Relaxed crystal structures

GdOs2Si2 (I4/mmm), relaxed in r2SCAN:
{"group": "I4/mmm", "cell": {"a": 4.174, "c": 9.679}, "sites": [["Gd", "2a", 0, 0, 0], ["Os", "4d", 0, 0.5, 0.25], ["Si", "4e", 0, 0, 0.3693]]}

GdRe2Si2 (I4/mmm), relaxed in r2SCAN:
{"group": "I4/mmm", "cell": {"a": 4.067, "c": 10.399}, "sites": [["Gd", "2a", 0, 0, 0], ["Re", "4d", 0, 0.5, 0.25], ["Si", "4e", 0, 0, 0.3801]]}

GdIr2B2 (I4/mmm), relaxed in r2SCAN:
{"group": "I4/mmm", "cell": {"a": 3.86, "c": 9.623}, "sites": [["Gd", "2a", 0, 0, 0], ["Ir", "4d", 0, 0.5, 0.25], ["B", "4e", 0, 0, 0.3499]]}

GdIr2Be2 (I4/mmm), relaxed in r2SCAN:
{"group": "I4/mmm", "cell": {"a": 3.957, "c": 9.659}, "sites": [["Gd", "2a", 0, 0, 0], ["Be", "4d", 0, 0.5, 0.25], ["Ir", "4e", 0, 0, 0.3672]]}

GdRh2Si2 (I4/mmm), relaxed in r2SCAN:
{"group": "I4/mmm", "cell": {"a": 4.052, "c": 10.011}, "sites": [["Gd", "2a", 0, 0, 0], ["Rh", "4d", 0, 0.5, 0.25], ["Si", "4e", 0, 0, 0.3765]]}
